Relaxed structures: Fm-3m KF(100) on Pnma YScO3(100)

6 cells of KF(100) on 2 of YScO3(100), with [001] along [001]; the film is strained by +2.7% and −0.3% in the plane and −0.2% along its normal. The learned potential PET-MAD placed the film on the substrate, for up to three pairs of terminations. DFT then relaxed up to 6 Å on each side of the interface, with the rest of the substrate held and the rest of the film rigid, and the same atoms of each slab alone.

The interface (42 F, 42 K, 84 O, 28 Sc and 28 Y atoms), relaxed in r2SCAN+rVV10:
224
Lattice="5.4169 0 0 0 15.7767 0 0 0 50.4" pbc="T T F"
O 3.432 0.138 6.652
O 3.432 3.809 6.651
O 3.432 8.026 6.652
O 3.432 11.697 6.651
O 0.574 1.974 7.098
O 0.574 9.863 7.098
Y 2.796 5.918 7.325
Y 2.796 13.806 7.325
Sc 5.248 0.116 7.508
Sc 5.247 3.831 7.507
Sc 5.248 8.004 7.508
Sc 5.247 11.719 7.507
Y 2.654 1.975 7.662
O 4.911 5.918 7.662
Y 2.654 9.864 7.662
O 4.911 13.807 7.662
O 1.573 4.487 8.607
O 1.574 7.346 8.607
O 1.573 12.375 8.607
O 1.574 15.235 8.607
O 4.4 0.506 9.256
O 4.399 3.435 9.254
O 4.4 8.395 9.256
O 4.399 11.324 9.254
O 1.989 1.973 9.929
Y 0.148 5.917 9.923
O 1.989 9.861 9.929
Y 0.148 13.806 9.923
Sc 2.673 0.02 10.292
Sc 2.672 3.925 10.292
Sc 2.673 7.908 10.292
Sc 2.672 11.813 10.292
O 3.386 5.917 10.539
O 3.386 13.805 10.539
Y 5.303 1.973 10.682
Y 5.303 9.861 10.682
O 1.044 4.484 11.437
O 1.046 7.349 11.438
O 1.044 12.373 11.437
O 1.046 15.237 11.438
O 3.734 0.532 12.048
O 3.734 3.413 12.048
O 3.734 8.42 12.048
O 3.734 11.301 12.048
O 0.702 1.972 12.824
Y 2.606 5.916 12.786
O 0.702 9.86 12.824
Y 2.606 13.805 12.786
Sc 0 0 13.15
Sc 0 3.944 13.15
Sc 0 7.888 13.15
Sc 0 11.832 13.15
Y 2.811 1.972 13.514
O 4.715 5.916 13.476
Y 2.811 9.86 13.514
O 4.715 13.805 13.476
O 1.683 4.476 14.252
O 1.683 7.357 14.252
O 1.683 12.364 14.252
O 1.683 15.245 14.252
O 4.392 0.532 14.906
O 4.392 3.413 14.906
O 4.392 8.42 14.906
O 4.392 11.301 14.906
Y 0.102 5.916 15.644
Y 0.102 13.805 15.644
O 2.006 1.972 15.681
O 2.006 9.86 15.681
Sc 2.708 0 16.007
Sc 2.708 3.944 16.007
Sc 2.708 7.888 16.007
Sc 2.708 11.832 16.007
O 3.41 5.916 16.333
O 3.41 13.805 16.333
Y 5.314 1.972 16.371
Y 5.314 9.86 16.371
O 1.025 4.476 17.109
O 1.025 7.357 17.109
O 1.025 12.364 17.109
O 1.025 15.245 17.109
O 3.734 0.532 17.763
O 3.734 3.413 17.763
O 3.734 8.42 17.763
O 3.734 11.301 17.763
O 0.702 1.972 18.539
Y 2.606 5.916 18.501
O 0.702 9.86 18.539
Y 2.606 13.805 18.501
Sc 0 0 18.865
Sc 0 3.944 18.865
Sc 0 7.888 18.865
Sc 0 11.832 18.865
Y 2.811 1.972 19.229
O 4.715 5.916 19.191
Y 2.811 9.86 19.229
O 4.715 13.805 19.191
O 1.683 4.476 19.966
O 1.683 7.357 19.966
O 1.683 12.364 19.966
O 1.683 15.245 19.966
O 4.397 0.555 20.615
O 4.39 3.451 20.625
O 4.37 8.442 20.582
O 4.369 11.325 20.581
Y 0.113 5.844 21.337
Y 0.106 13.788 21.319
O 2.027 1.968 21.427
O 2.026 9.855 21.443
Sc 2.756 0.014 21.73
Sc 2.748 7.857 21.711
Sc 2.704 11.852 21.694
Sc 2.721 3.934 21.773
O 3.421 13.813 22.044
Y 5.306 2.035 22.136
O 3.433 5.905 22.106
Y 5.28 9.899 22.05
O 0.984 4.388 22.806
O 1.057 7.292 22.779
O 0.999 12.336 22.8
O 1.049 15.189 22.768
O 3.828 8.438 23.426
O 3.764 11.342 23.394
O 3.825 0.573 23.484
O 3.787 3.406 23.496
O 0.58 9.859 24.193
Y 2.644 13.734 24.228
O 0.678 1.926 24.304
Y 2.743 5.931 24.339
Sc 0.164 7.817 24.437
Sc 0.149 15.624 24.444
Sc 0.107 3.994 24.647
Sc 0.019 11.882 24.572
Y 2.66 9.932 24.706
Y 2.742 1.966 24.949
O 4.823 5.964 25.013
O 4.701 13.796 24.951
O 1.892 15.492 25.44
O 1.891 4.229 25.547
O 1.94 7.756 25.454
O 1.796 12.064 25.497
F 4.53 2.969 26.223
F 4.227 10.716 26.17
F 2.825 1.443 27.618
K 0.668 6.643 27.582
K 2.902 14.5 27.604
K 0.261 1.061 27.652
K 0.465 11.798 27.823
K 3.018 4.049 27.861
K 3.292 8.887 27.915
F 0.648 9.205 28.147
F 3.466 6.444 28.207
F 0.121 14.352 28.175
K 3.053 1.237 30.412
F 0.346 1.35 30.438
F 3.024 14.398 30.54
K 0.386 3.917 30.65
F 3.091 3.854 30.565
F 0.522 6.457 30.588
K 3.2 6.549 30.641
K 0.482 9.116 30.603
F 3.198 9.228 30.592
F 0.432 11.793 30.569
K 3.139 11.808 30.65
K 0.339 14.447 30.611
K 0.414 1.274 33.219
F 3.123 1.274 33.219
F 0.414 3.903 33.219
K 3.123 3.903 33.219
K 0.414 6.533 33.219
F 3.123 6.533 33.219
F 0.414 9.162 33.219
K 3.123 9.162 33.219
K 0.414 11.791 33.219
F 3.123 11.791 33.219
F 0.414 14.421 33.219
K 3.123 14.421 33.219
F 0.414 1.274 35.853
K 3.123 1.274 35.853
K 0.414 3.903 35.853
F 3.123 3.903 35.853
F 0.414 6.533 35.853
K 3.123 6.533 35.853
K 0.414 9.162 35.853
F 3.123 9.162 35.853
F 0.414 11.791 35.853
K 3.123 11.791 35.853
K 0.414 14.421 35.853
F 3.123 14.421 35.853
K 0.414 1.274 38.487
F 3.123 1.274 38.487
F 0.414 3.903 38.487
K 3.123 3.903 38.487
K 0.414 6.533 38.487
F 3.123 6.533 38.487
F 0.414 9.162 38.487
K 3.123 9.162 38.487
K 0.414 11.791 38.487
F 3.123 11.791 38.487
F 0.414 14.421 38.487
K 3.123 14.421 38.487
F 0.412 1.278 41.135
K 3.132 1.281 41.123
K 0.424 3.91 41.123
F 3.12 3.907 41.135
F 0.412 6.537 41.135
K 3.132 6.54 41.123
K 0.424 9.169 41.123
F 3.12 9.166 41.135
F 0.412 11.795 41.135
K 3.132 11.799 41.123
K 0.424 14.428 41.123
F 3.12 14.425 41.135
F 3.121 1.272 43.738
F 0.412 3.901 43.738
F 3.121 6.531 43.738
F 0.412 9.16 43.738
F 3.121 11.79 43.738
F 0.412 14.419 43.738
K 0.414 1.273 43.759
K 3.122 3.903 43.759
K 0.414 6.532 43.759
K 3.122 9.162 43.759
K 0.414 11.791 43.759
K 3.122 14.42 43.759

The strained slab of Fm-3m KF(100) alone (42 F and 42 K atoms), relaxed in r2SCAN+rVV10:
84
Lattice="5.4169 0 0 0 15.7767 0 0 0 30.24" pbc="T T F"
K 0.424 1.286 7.213
F 3.132 1.286 7.231
F 0.423 3.915 7.231
K 3.132 3.915 7.213
K 0.424 6.545 7.213
F 3.132 6.544 7.231
F 0.423 9.174 7.231
K 3.132 9.174 7.213
K 0.424 11.803 7.213
F 3.132 11.803 7.231
F 0.423 14.433 7.231
K 3.132 14.433 7.213
F 0.423 1.286 9.844
F 3.131 3.916 9.844
F 0.423 6.545 9.844
F 3.131 9.174 9.844
F 0.423 11.804 9.844
F 3.131 14.433 9.844
K 3.132 1.286 9.853
K 0.424 3.915 9.853
K 3.132 6.545 9.853
K 0.424 9.174 9.853
K 3.132 11.804 9.853
K 0.424 14.433 9.853
K 0.424 1.286 12.486
F 3.133 1.286 12.486
F 0.424 3.915 12.486
K 3.133 3.915 12.486
K 0.424 6.545 12.486
F 3.133 6.545 12.486
F 0.424 9.174 12.486
K 3.133 9.174 12.486
K 0.424 11.803 12.486
F 3.133 11.803 12.486
F 0.424 14.433 12.486
K 3.133 14.433 12.486
F 0.424 1.286 15.12
K 3.133 1.286 15.12
K 0.424 3.915 15.12
F 3.133 3.915 15.12
F 0.424 6.545 15.12
K 3.133 6.545 15.12
K 0.424 9.174 15.12
F 3.133 9.174 15.12
F 0.424 11.803 15.12
K 3.133 11.803 15.12
K 0.424 14.433 15.12
F 3.133 14.433 15.12
K 0.424 1.286 17.754
F 3.133 1.286 17.754
F 0.424 3.915 17.754
K 3.133 3.915 17.754
K 0.424 6.545 17.754
F 3.133 6.545 17.754
F 0.424 9.174 17.754
K 3.133 9.174 17.754
K 0.424 11.803 17.754
F 3.133 11.803 17.754
F 0.424 14.433 17.754
K 3.133 14.433 17.754
F 0.422 1.29 20.402
K 3.143 1.293 20.391
K 0.434 3.922 20.391
F 3.13 3.919 20.402
F 0.422 6.548 20.402
K 3.143 6.552 20.391
K 0.434 9.181 20.391
F 3.13 9.178 20.402
F 0.422 11.807 20.402
K 3.143 11.811 20.391
K 0.434 14.44 20.391
F 3.13 14.437 20.402
K 0.424 1.285 23.027
F 3.131 1.284 23.005
F 0.422 3.913 23.005
K 3.132 3.915 23.027
K 0.424 6.544 23.027
F 3.131 6.543 23.005
F 0.422 9.172 23.005
K 3.132 9.174 23.027
K 0.424 11.803 23.027
F 3.131 11.802 23.005
F 0.422 14.431 23.005
K 3.132 14.432 23.027
